Relaxed structures from a DFT study of N on C's site at the coherent twin boundary on (111) in C (Fd-3m)

They can include metastable forms and reference structures, such as a clean host or a free molecule. Learned potentials proposed many of the starting structures, and made any amorphous part.

A guest at one site (C431N, net moment 1 μB), relaxed in r2SCAN:
432
Lattice="7.5515 -4.3599 0 0 8.7197 0 0 0 37.0507" pbc="T T T"
N 0.187 0.108 1.434
C 6.304 -2.199 1.507
C 2.549 0.002 1.508
C 5.035 -0.019 1.514
C 7.55 0.005 1.513
C 1.277 2.206 1.508
C 3.771 2.177 1.513
C 6.263 2.166 1.529
C 5.008 4.34 1.529
C 2.501 4.369 1.514
C 3.779 6.535 1.513
C 1.248 6.558 1.507
C 1.286 -0.692 2
C 3.787 -0.737 2.025
C 6.298 -0.737 2.027
C 5.02 1.423 2.029
C 0.044 1.459 2
C 2.525 1.457 2.026
C 7.54 1.462 2.029
C 1.256 3.648 2.025
C 3.743 3.636 2.029
C 2.511 5.822 2.027
C 5.037 5.798 2.029
C 6.083 3.511 2.115
C 7.55 -2.927 3.553
C 3.77 -0.734 3.567
C 6.288 -0.735 3.566
C 5.021 1.44 3.575
C 2.513 1.451 3.568
C 7.543 1.452 3.567
C 1.25 3.631 3.567
C 3.758 3.628 3.575
C 6.254 3.61 3.578
C 2.508 5.812 3.566
C 5.029 5.806 3.567
C 1.241 8.001 3.553
C 5.028 -1.461 4.081
C 7.544 -1.464 4.073
C 1.252 0.722 4.079
C 3.767 0.717 4.085
C 6.285 0.719 4.083
C 2.505 2.903 4.085
C 5.008 2.891 4.11
C 7.534 2.904 4.072
C 1.249 5.084 4.081
C 3.765 5.082 4.083
C 6.282 5.073 4.072
C 2.505 7.265 4.073
C 5.025 -1.46 5.622
C 7.542 -1.463 5.619
C 1.249 0.72 5.622
C 3.764 0.718 5.626
C 6.284 0.719 5.623
C 2.505 2.9 5.626
C 5.014 2.894 5.637
C 7.54 2.902 5.618
C 1.249 5.082 5.622
C 3.765 5.082 5.623
C 6.284 5.078 5.618
C 2.504 7.263 5.619
C 6.283 -2.188 6.134
C 2.506 -0.007 6.137
C 5.025 -0.007 6.138
C 7.542 -0.008 6.134
C 1.248 2.173 6.137
C 3.761 2.171 6.146
C 6.281 2.173 6.138
C 2.507 4.355 6.138
C 5.023 4.353 6.138
C 7.541 4.353 6.135
C 1.247 6.535 6.134
C 3.765 6.535 6.134
C 6.284 -2.186 7.676
C 2.507 -0.006 7.678
C 5.025 -0.006 7.677
C 7.543 -0.007 7.676
C 1.248 2.174 7.678
C 3.763 2.172 7.682
C 6.284 2.174 7.677
C 2.508 4.355 7.677
C 5.025 4.355 7.677
C 7.542 4.354 7.676
C 1.249 6.535 7.676
C 3.766 6.535 7.676
C 7.542 -2.913 8.194
C 3.766 -0.732 8.194
C 6.284 -0.733 8.194
C 2.506 1.447 8.197
C 5.025 1.447 8.195
C 7.543 1.447 8.194
C 1.249 3.627 8.194
C 3.766 3.628 8.195
C 6.284 3.628 8.194
C 2.508 5.808 8.194
C 5.025 5.808 8.194
C 1.249 7.987 8.194
C 7.543 -2.912 9.76
C 3.768 -0.732 9.76
C 6.285 -0.732 9.76
C 2.508 1.448 9.761
C 5.027 1.448 9.76
C 7.544 1.448 9.76
C 1.251 3.628 9.76
C 3.768 3.628 9.76
C 6.285 3.628 9.76
C 2.509 5.808 9.76
C 5.026 5.809 9.76
C 1.25 7.988 9.76
C 6.285 -2.185 10.277
C 2.509 -0.005 10.278
C 5.027 -0.005 10.277
C 7.544 -0.005 10.277
C 1.251 2.175 10.278
C 3.768 2.175 10.278
C 6.286 2.175 10.277
C 2.51 4.355 10.277
C 5.027 4.355 10.277
C 7.544 4.355 10.277
C 1.251 6.535 10.277
C 3.768 6.535 10.277
C 6.287 -2.184 11.817
C 2.511 -0.004 11.818
C 5.028 -0.004 11.817
C 7.545 -0.004 11.817
C 1.252 2.176 11.818
C 3.769 2.176 11.818
C 6.287 2.176 11.817
C 2.511 4.356 11.817
C 5.028 4.356 11.817
C 7.545 4.356 11.817
C 1.252 6.536 11.817
C 3.769 6.536 11.817
C 5.028 -1.457 12.331
C 7.546 -1.457 12.332
C 1.253 0.723 12.332
C 3.77 0.723 12.331
C 6.287 0.723 12.331
C 2.511 2.903 12.331
C 5.029 2.903 12.331
C 7.546 2.903 12.331
C 1.253 5.083 12.331
C 3.77 5.083 12.331
C 6.287 5.083 12.331
C 2.511 7.262 12.332
C 5.03 -1.456 13.873
C 7.547 -1.456 13.873
C 1.254 0.723 13.873
C 3.771 0.723 13.873
C 6.288 0.724 13.873
C 2.513 2.903 13.873
C 5.03 2.903 13.873
C 7.547 2.903 13.873
C 1.254 5.083 13.873
C 3.771 5.083 13.873
C 6.288 5.083 13.873
C 2.513 7.263 13.873
C 7.547 -2.909 14.387
C 3.772 -0.73 14.387
C 6.289 -0.73 14.387
C 2.513 1.45 14.387
C 5.03 1.45 14.387
C 7.547 1.45 14.387
C 1.254 3.63 14.387
C 3.772 3.63 14.387
C 6.289 3.63 14.387
C 2.513 5.81 14.387
C 5.03 5.81 14.387
C 1.254 7.99 14.387
C 7.549 -2.909 15.928
C 3.773 -0.729 15.928
C 6.29 -0.729 15.928
C 2.514 1.451 15.928
C 5.031 1.451 15.928
C 7.549 1.451 15.928
C 1.256 3.631 15.928
C 3.773 3.631 15.928
C 6.29 3.631 15.928
C 2.514 5.811 15.928
C 5.031 5.811 15.928
C 1.256 7.991 15.928
C 6.29 -2.182 16.442
C 2.515 -0.002 16.442
C 5.032 -0.002 16.442
C 7.549 -0.002 16.442
C 1.256 2.178 16.442
C 3.773 2.178 16.442
C 6.29 2.178 16.442
C 2.515 4.358 16.442
C 5.032 4.358 16.442
C 7.549 4.358 16.442
C 1.256 6.538 16.442
C 3.773 6.538 16.442
C 6.292 -2.181 17.983
C 2.516 -0.001 17.983
C 5.033 -0.001 17.983
C 7.55 -0.001 17.983
C 1.257 2.179 17.983
C 3.774 2.179 17.983
C 6.292 2.179 17.983
C 2.516 4.359 17.983
C 5.033 4.359 17.983
C 7.55 4.359 17.983
C 1.257 6.539 17.983
C 3.774 6.539 17.983
C 5.033 -1.454 18.497
C 7.551 -1.454 18.497
C 1.258 0.726 18.497
C 3.775 0.726 18.497
C 6.292 0.726 18.497
C 2.516 2.906 18.497
C 5.033 2.906 18.497
C 7.551 2.906 18.497
C 1.258 5.086 18.497
C 3.775 5.085 18.497
C 6.292 5.086 18.497
C 2.516 7.265 18.497
C 6.293 -3.633 20.039
C 2.518 -1.454 20.039
C 5.035 -1.454 20.039
C 1.259 0.726 20.039
C 3.776 0.726 20.039
C 6.293 0.726 20.039
C 0 2.906 20.039
C 2.518 2.906 20.039
C 5.035 2.906 20.039
C 1.259 5.086 20.039
C 3.776 5.086 20.039
C 0 7.266 20.039
C 5.035 -2.907 20.552
C 1.259 -0.727 20.552
C 3.776 -0.727 20.552
C 6.294 -0.727 20.552
C 0.001 1.453 20.552
C 2.518 1.453 20.552
C 5.035 1.453 20.552
C 1.259 3.633 20.552
C 3.776 3.633 20.552
C 6.294 3.633 20.552
C 0.001 5.813 20.552
C 2.518 5.813 20.552
C 5.036 -2.906 22.094
C 1.261 -0.726 22.094
C 3.778 -0.726 22.094
C 6.295 -0.726 22.094
C 0.002 1.454 22.094
C 2.519 1.454 22.094
C 5.036 1.454 22.094
C 1.261 3.634 22.094
C 3.778 3.634 22.094
C 6.295 3.634 22.094
C 0.002 5.814 22.094
C 2.519 5.814 22.094
C 3.778 -2.179 22.608
C 6.295 -2.179 22.608
C 0.002 0.001 22.608
C 2.52 0.001 22.608
C 5.037 0.001 22.608
C 1.261 2.181 22.608
C 3.778 2.181 22.608
C 6.295 2.181 22.608
C 0.002 4.361 22.608
C 2.52 4.361 22.608
C 5.037 4.361 22.608
C 1.261 6.541 22.608
C 3.779 -2.178 24.149
C 6.297 -2.178 24.149
C 0.004 0.002 24.149
C 2.521 0.002 24.149
C 5.038 0.002 24.149
C 1.262 2.182 24.149
C 3.779 2.182 24.149
C 6.297 2.182 24.149
C 0.004 4.362 24.149
C 2.521 4.362 24.149
C 5.038 4.362 24.149
C 1.262 6.541 24.149
C 6.297 -3.631 24.663
C 2.521 -1.451 24.663
C 5.038 -1.451 24.663
C 1.263 0.729 24.663
C 3.78 0.729 24.663
C 6.297 0.729 24.663
C 0.004 2.908 24.663
C 2.521 2.908 24.663
C 5.038 2.908 24.663
C 1.263 5.088 24.663
C 3.78 5.088 24.663
C 0.004 7.268 24.663
C 6.298 -3.631 26.203
C 2.522 -1.451 26.203
C 5.04 -1.451 26.203
C 1.264 0.729 26.203
C 3.781 0.729 26.203
C 6.298 0.729 26.203
C 0.005 2.909 26.203
C 2.522 2.909 26.203
C 5.04 2.909 26.203
C 1.264 5.089 26.203
C 3.781 5.089 26.203
C 0.005 7.269 26.203
C 5.04 -2.904 26.721
C 1.264 -0.724 26.721
C 3.781 -0.724 26.721
C 6.299 -0.724 26.721
C 0.006 1.456 26.721
C 2.523 1.456 26.721
C 5.04 1.456 26.72
C 1.264 3.636 26.721
C 3.781 3.636 26.72
C 6.299 3.636 26.72
C 0.006 5.816 26.721
C 2.523 5.816 26.721
C 5.042 -2.903 28.286
C 1.266 -0.723 28.286
C 3.783 -0.723 28.286
C 6.3 -0.723 28.286
C 0.007 1.457 28.286
C 2.524 1.457 28.286
C 5.042 1.457 28.286
C 1.266 3.637 28.286
C 3.783 3.637 28.286
C 6.3 3.637 28.286
C 0.007 5.817 28.286
C 2.524 5.817 28.286
C 6.3 -3.629 28.803
C 2.525 -1.45 28.804
C 5.042 -1.449 28.803
C 1.266 0.73 28.803
C 3.783 0.73 28.803
C 6.3 0.731 28.803
C 0.007 2.911 28.804
C 2.525 2.911 28.803
C 5.042 2.911 28.803
C 1.266 5.09 28.803
C 3.783 5.09 28.803
C 0.008 7.27 28.803
C 6.302 -3.629 30.344
C 2.526 -1.449 30.344
C 5.043 -1.449 30.344
C 1.267 0.731 30.343
C 3.785 0.731 30.343
C 6.302 0.731 30.344
C 0.009 2.911 30.344
C 2.526 2.911 30.343
C 5.044 2.911 30.343
C 1.267 5.091 30.344
C 3.785 5.091 30.344
C 0.009 7.271 30.344
C 3.785 -2.176 30.858
C 6.302 -2.175 30.858
C 0.009 0.005 30.858
C 2.526 0.005 30.857
C 5.043 0.005 30.857
C 1.267 2.185 30.857
C 3.786 2.185 30.856
C 6.302 2.185 30.858
C 0.009 4.365 30.858
C 2.526 4.365 30.857
C 5.044 4.365 30.858
C 1.268 6.544 30.858
C 3.787 -2.175 32.4
C 6.303 -2.175 32.399
C 0.01 0.005 32.399
C 2.528 0.005 32.398
C 5.045 0.005 32.398
C 1.269 2.186 32.398
C 3.787 2.186 32.396
C 6.303 2.186 32.4
C 0.01 4.366 32.4
C 2.527 4.365 32.398
C 5.045 4.365 32.4
C 1.269 6.545 32.399
C 5.046 -2.902 32.915
C 1.269 -0.721 32.912
C 3.787 -0.722 32.912
C 6.303 -0.721 32.913
C 0.01 1.459 32.912
C 2.53 1.46 32.909
C 5.045 1.459 32.912
C 1.269 3.639 32.912
C 3.787 3.639 32.912
C 6.304 3.639 32.915
C 0.01 5.821 32.915
C 2.528 5.818 32.913
C 2.533 1.462 34.446
C 5.048 -2.903 34.459
C 1.271 -0.719 34.453
C 3.788 -0.722 34.453
C 6.304 -0.72 34.454
C 0.013 1.46 34.453
C 5.046 1.46 34.453
C 1.269 3.64 34.453
C 3.788 3.64 34.453
C 6.305 3.639 34.458
C 0.01 5.822 34.459
C 2.528 5.818 34.454
C 6.309 -3.631 34.976
C 2.529 -1.448 34.967
C 5.046 -1.449 34.968
C 1.279 0.738 34.955
C 3.789 0.733 34.964
C 6.303 0.734 34.97
C 0.01 2.913 34.967
C 2.53 2.915 34.964
C 5.045 2.912 34.97
C 1.268 5.094 34.968
C 3.788 5.091 34.97
C 0.011 7.279 34.976
C 6.31 -3.63 36.528
C 5.044 -1.451 36.508
C 2.529 -1.449 36.507
C 1.288 0.743 36.485
C 3.79 0.731 36.505
C 6.302 0.734 36.512
C 0.01 2.914 36.507
C 2.529 2.916 36.505
C 5.043 2.911 36.513
C 1.266 5.093 36.508
C 3.787 5.089 36.512
C 0.012 7.279 36.528
C 3.785 -2.179 37.023
C 6.303 -2.178 37.023
C 0.053 0.03 37.023
C 2.538 0.006 37.014
C 5.044 0.001 37.023
C 1.274 2.194 37.014
C 3.783 2.183 37.022
C 6.296 2.19 37.035
C 0.006 4.366 37.023
C 2.523 4.367 37.023
C 5.045 4.357 37.035
C 1.266 6.546 37.023

A guest at one site (C431N, net moment 1 μB), relaxed in r2SCAN:
432
Lattice="7.5515 -4.3599 0 0 8.7197 0 0 0 37.0507" pbc="T T T"
C 3.776 -2.18 1.516
C 6.299 -2.191 1.52
C 2.505 0.001 1.52
C 5.035 0 1.516
C 1.253 2.168 1.52
C 3.776 2.18 1.516
C 6.3 2.191 1.52
C 0 4.36 1.516
C 2.518 4.36 1.516
C 5.048 4.361 1.52
C 1.252 6.551 1.52
C 0 0 1.776
C 5.037 -2.908 2.032
C 3.772 -0.726 2.03
C 6.295 -0.73 2.03
C 2.515 1.452 2.032
C 5.037 1.456 2.03
C 1.258 3.63 2.03
C 3.78 3.634 2.03
C 0 5.816 2.032
C 2.515 5.816 2.03
C 1.255 -0.724 2.07
C 0 1.449 2.07
C 6.297 3.635 2.07
C 5.034 -2.906 3.579
C 1.275 -0.736 3.606
C 3.776 -0.727 3.578
C 6.294 -0.726 3.578
C 0 1.471 3.606
C 2.518 1.453 3.579
C 5.034 1.454 3.578
C 1.259 3.633 3.578
C 3.776 3.633 3.578
C 6.278 3.624 3.606
C 0 5.813 3.579
C 2.518 5.813 3.578
C 6.29 -3.631 4.104
C 2.525 -1.457 4.107
C 5.035 -1.453 4.091
C 1.263 0.729 4.104
C 3.776 0.726 4.091
C 6.293 0.727 4.091
C 0 2.915 4.107
C 2.517 2.907 4.091
C 5.028 2.902 4.107
C 1.259 5.087 4.091
C 3.776 5.086 4.091
C 0 7.262 4.104
C 6.291 -3.632 5.64
C 2.523 -1.456 5.642
C 5.035 -1.453 5.635
C 1.261 0.728 5.64
C 3.776 0.726 5.635
C 6.293 0.727 5.635
C 0 2.913 5.642
C 2.517 2.907 5.635
C 5.029 2.903 5.642
C 1.259 5.087 5.635
C 3.776 5.086 5.635
C 0 7.264 5.64
C 5.035 0 6.148
C 2.518 4.36 6.148
C 3.778 -2.181 6.153
C 6.293 -2.178 6.152
C 0 0 6.151
C 2.519 -0.001 6.152
C 1.259 2.182 6.152
C 3.774 2.179 6.153
C 6.292 2.179 6.152
C 0 4.363 6.153
C 5.033 4.359 6.152
C 1.261 6.538 6.152
C 3.778 -2.181 7.691
C 6.293 -2.179 7.69
C 0 0 7.69
C 2.519 0 7.69
C 5.035 0 7.689
C 1.259 2.181 7.69
C 3.774 2.179 7.691
C 6.293 2.179 7.69
C 0 4.362 7.691
C 2.518 4.36 7.689
C 5.034 4.36 7.69
C 1.26 6.539 7.69
C 5.035 -2.907 8.208
C 1.259 -0.727 8.206
C 3.777 -0.727 8.207
C 6.293 -0.726 8.207
C 0 1.454 8.206
C 2.517 1.453 8.208
C 5.034 1.453 8.207
C 1.259 3.634 8.207
C 3.775 3.633 8.207
C 6.293 3.633 8.206
C 0 5.814 8.208
C 2.518 5.813 8.207
C 5.035 -2.907 9.771
C 1.259 -0.727 9.77
C 3.776 -0.727 9.771
C 6.293 -0.726 9.771
C 0 1.453 9.77
C 2.517 1.453 9.771
C 5.034 1.453 9.771
C 1.259 3.634 9.771
C 3.776 3.633 9.771
C 6.293 3.633 9.77
C 0 5.813 9.771
C 2.518 5.813 9.771
C 3.776 -2.18 10.287
C 6.293 -2.18 10.287
C 0 0 10.287
C 2.518 0 10.287
C 5.035 0 10.287
C 1.259 2.18 10.287
C 3.776 2.18 10.287
C 6.293 2.18 10.287
C 0 4.36 10.287
C 2.518 4.36 10.287
C 5.035 4.36 10.287
C 1.259 6.54 10.287
C 3.776 -2.18 11.826
C 6.293 -2.18 11.826
C 0 0 11.826
C 2.518 0 11.826
C 5.035 0 11.826
C 1.259 2.18 11.826
C 3.776 2.18 11.826
C 6.293 2.18 11.826
C 0 4.36 11.826
C 2.518 4.36 11.826
C 5.035 4.36 11.826
C 1.259 6.54 11.826
C 6.293 -3.633 12.339
C 2.518 -1.453 12.339
C 5.035 -1.453 12.339
C 1.259 0.727 12.339
C 3.776 0.727 12.339
C 6.293 0.727 12.339
C 0 2.907 12.339
C 2.518 2.907 12.339
C 5.035 2.907 12.339
C 1.259 5.087 12.339
C 3.776 5.086 12.339
C 0 7.266 12.339
C 6.293 -3.633 13.879
C 2.518 -1.453 13.879
C 5.035 -1.453 13.879
C 1.259 0.727 13.879
C 3.776 0.727 13.879
C 6.293 0.727 13.879
C 0 2.907 13.879
C 2.518 2.907 13.879
C 5.035 2.907 13.879
C 1.259 5.087 13.879
C 3.776 5.086 13.879
C 0 7.266 13.879
C 5.035 -2.907 14.392
C 1.259 -0.727 14.392
C 3.776 -0.727 14.392
C 6.293 -0.727 14.392
C 0 1.453 14.392
C 2.518 1.453 14.392
C 5.035 1.453 14.392
C 1.259 3.633 14.392
C 3.776 3.633 14.392
C 6.293 3.633 14.392
C 0 5.813 14.392
C 2.518 5.813 14.392
C 5.035 -2.907 15.932
C 1.259 -0.727 15.932
C 3.776 -0.727 15.932
C 6.293 -0.727 15.932
C 0 1.453 15.932
C 2.518 1.453 15.932
C 5.035 1.453 15.932
C 1.259 3.633 15.932
C 3.776 3.633 15.932
C 6.293 3.633 15.932
C 0 5.813 15.932
C 2.518 5.813 15.932
C 3.776 -2.18 16.445
C 6.293 -2.18 16.445
C 0 0 16.445
C 2.518 0 16.445
C 5.035 0 16.445
C 1.259 2.18 16.445
C 3.776 2.18 16.445
C 6.293 2.18 16.445
C 0 4.36 16.445
C 2.518 4.36 16.445
C 5.035 4.36 16.445
C 1.259 6.54 16.445
C 3.776 -2.18 17.985
C 6.293 -2.18 17.985
C 0 0 17.985
C 2.518 0 17.985
C 5.035 0 17.985
C 1.259 2.18 17.985
C 3.776 2.18 17.985
C 6.293 2.18 17.985
C 0 4.36 17.985
C 2.518 4.36 17.985
C 5.035 4.36 17.985
C 1.259 6.54 17.985
C 6.293 -3.633 18.498
C 2.518 -1.453 18.498
C 5.035 -1.453 18.498
C 1.259 0.727 18.498
C 3.776 0.727 18.498
C 6.293 0.727 18.498
C 0 2.907 18.498
C 2.518 2.907 18.498
C 5.035 2.907 18.498
C 1.259 5.087 18.498
C 3.776 5.087 18.498
C 0 7.266 18.498
C 6.293 -3.633 20.038
C 2.518 -1.453 20.038
C 5.035 -1.453 20.038
C 1.259 0.727 20.038
C 3.776 0.727 20.038
C 6.293 0.727 20.038
C 0 2.907 20.038
C 2.518 2.907 20.038
C 5.035 2.907 20.038
C 1.259 5.087 20.038
C 3.776 5.087 20.038
C 0 7.266 20.038
C 5.035 -2.907 20.551
C 1.259 -0.727 20.551
C 3.776 -0.727 20.551
C 6.293 -0.727 20.551
C 0 1.453 20.551
C 2.518 1.453 20.551
C 5.035 1.453 20.551
C 1.259 3.633 20.551
C 3.776 3.633 20.551
C 6.293 3.633 20.551
C 0 5.813 20.551
C 2.518 5.813 20.551
C 5.035 -2.907 22.091
C 1.259 -0.727 22.091
C 3.776 -0.727 22.091
C 6.293 -0.727 22.091
C 0 1.453 22.091
C 2.518 1.453 22.091
C 5.035 1.453 22.091
C 1.259 3.633 22.091
C 3.776 3.633 22.091
C 6.293 3.633 22.091
C 0 5.813 22.091
C 2.518 5.813 22.091
C 3.776 -2.18 22.604
C 6.293 -2.18 22.604
C 0 0 22.604
C 2.518 0 22.604
C 5.035 0 22.604
C 1.259 2.18 22.604
C 3.776 2.18 22.604
C 6.293 2.18 22.604
C 0 4.36 22.604
C 2.518 4.36 22.604
C 5.035 4.36 22.604
C 1.259 6.54 22.604
C 3.776 -2.18 24.144
C 6.293 -2.18 24.144
C 0 0 24.144
C 2.518 0 24.144
C 5.035 0 24.144
C 1.259 2.18 24.144
C 3.776 2.18 24.144
C 6.293 2.18 24.144
C 0 4.36 24.144
C 2.518 4.36 24.144
C 5.035 4.36 24.144
C 1.259 6.54 24.144
C 6.293 -3.633 24.657
C 2.518 -1.453 24.657
C 5.035 -1.453 24.657
C 1.259 0.727 24.657
C 3.776 0.727 24.657
C 6.293 0.727 24.657
C 0 2.907 24.657
C 2.518 2.907 24.657
C 5.035 2.907 24.657
C 1.259 5.087 24.657
C 3.776 5.087 24.657
C 0 7.266 24.657
C 6.293 -3.633 26.195
C 2.518 -1.453 26.195
C 5.035 -1.453 26.195
C 1.259 0.727 26.195
C 3.776 0.727 26.195
C 6.293 0.727 26.195
C 0 2.907 26.195
C 2.518 2.907 26.195
C 5.035 2.907 26.195
C 1.259 5.086 26.195
C 3.776 5.087 26.195
C 0 7.266 26.195
C 5.035 -2.907 26.712
C 1.259 -0.727 26.712
C 3.776 -0.727 26.712
C 6.293 -0.727 26.712
C 0 1.453 26.712
C 2.518 1.453 26.712
C 5.035 1.453 26.712
C 1.259 3.633 26.712
C 3.776 3.633 26.712
C 6.293 3.633 26.712
C 0 5.813 26.712
C 2.518 5.813 26.712
C 5.035 -2.906 28.276
C 1.259 -0.727 28.276
C 3.776 -0.727 28.276
C 6.293 -0.727 28.276
C 0 1.453 28.276
C 2.518 1.453 28.276
C 5.035 1.453 28.276
C 1.259 3.633 28.276
C 3.776 3.633 28.276
C 6.293 3.633 28.276
C 0 5.813 28.276
C 2.517 5.813 28.276
C 6.293 -3.633 28.793
C 2.517 -1.453 28.792
C 5.034 -1.453 28.793
C 1.259 0.727 28.793
C 3.776 0.727 28.793
C 6.293 0.726 28.793
C 0 2.906 28.792
C 2.518 2.907 28.793
C 5.035 2.907 28.792
C 1.259 5.086 28.793
C 3.776 5.087 28.793
C 0 7.266 28.793
C 6.293 -3.633 30.331
C 2.517 -1.453 30.331
C 5.034 -1.453 30.331
C 1.259 0.727 30.331
C 3.777 0.727 30.331
C 6.293 0.726 30.331
C 0 2.906 30.331
C 2.518 2.907 30.331
C 5.035 2.907 30.331
C 1.259 5.086 30.331
C 3.776 5.087 30.331
C 0 7.266 30.331
C 3.775 -2.179 30.844
C 6.293 -2.179 30.844
C 0 0 30.844
C 2.519 0 30.844
C 5.035 0 30.846
C 1.26 2.181 30.844
C 3.777 2.181 30.844
C 6.293 2.179 30.844
C 0 4.358 30.844
C 2.518 4.36 30.846
C 5.034 4.36 30.844
C 1.259 6.539 30.844
C 3.775 -2.179 32.384
C 6.292 -2.178 32.383
C 0 0 32.383
C 2.52 0 32.383
C 5.035 0 32.387
C 1.26 2.181 32.383
C 3.778 2.181 32.384
C 6.293 2.178 32.383
C 0 4.358 32.384
C 2.518 4.36 32.387
C 5.033 4.36 32.383
C 1.26 6.538 32.383
C 5.031 -2.904 32.894
C 1.261 -0.728 32.894
C 3.777 -0.726 32.901
C 6.293 -0.726 32.901
C 0 1.456 32.894
C 2.522 1.456 32.894
C 5.035 1.453 32.901
C 1.259 3.633 32.901
C 3.776 3.633 32.901
C 6.291 3.632 32.894
C 0 5.808 32.894
C 2.518 5.813 32.901
C 5.029 -2.903 34.431
C 1.263 -0.729 34.429
C 3.777 -0.727 34.445
C 6.293 -0.726 34.445
C 0 1.458 34.429
C 2.524 1.457 34.431
C 5.034 1.453 34.445
C 1.259 3.634 34.445
C 3.776 3.633 34.445
C 6.289 3.631 34.429
C 0 5.806 34.431
C 2.518 5.813 34.445
C 6.282 -3.627 34.929
C 1.27 0.733 34.929
C 0 7.253 34.929
C 2.519 -1.454 34.957
C 5.035 -1.454 34.958
C 3.775 0.727 34.958
C 6.294 0.727 34.958
C 0 2.908 34.957
C 2.517 2.906 34.958
C 5.034 2.906 34.957
C 1.259 5.087 34.958
C 3.777 5.086 34.958
C 6.31 -3.643 36.455
C 2.517 -1.453 36.504
C 5.04 -1.461 36.504
C 1.242 0.717 36.455
C 3.767 0.726 36.504
C 6.297 0.735 36.504
C 0 2.906 36.504
C 2.512 2.899 36.504
C 5.035 2.907 36.504
C 1.255 5.095 36.504
C 3.785 5.086 36.504
C 0 7.286 36.455
N 0 0 36.789
C 3.779 -2.181 37.021
C 6.309 -2.194 37.02
C 2.497 -0.007 37.02
C 5.035 0 37.022
C 1.243 2.166 37.02
C 3.774 2.179 37.021
C 6.298 2.201 37.02
C 0 4.363 37.021
C 2.518 4.36 37.022
C 5.055 4.353 37.02
C 1.255 6.561 37.02
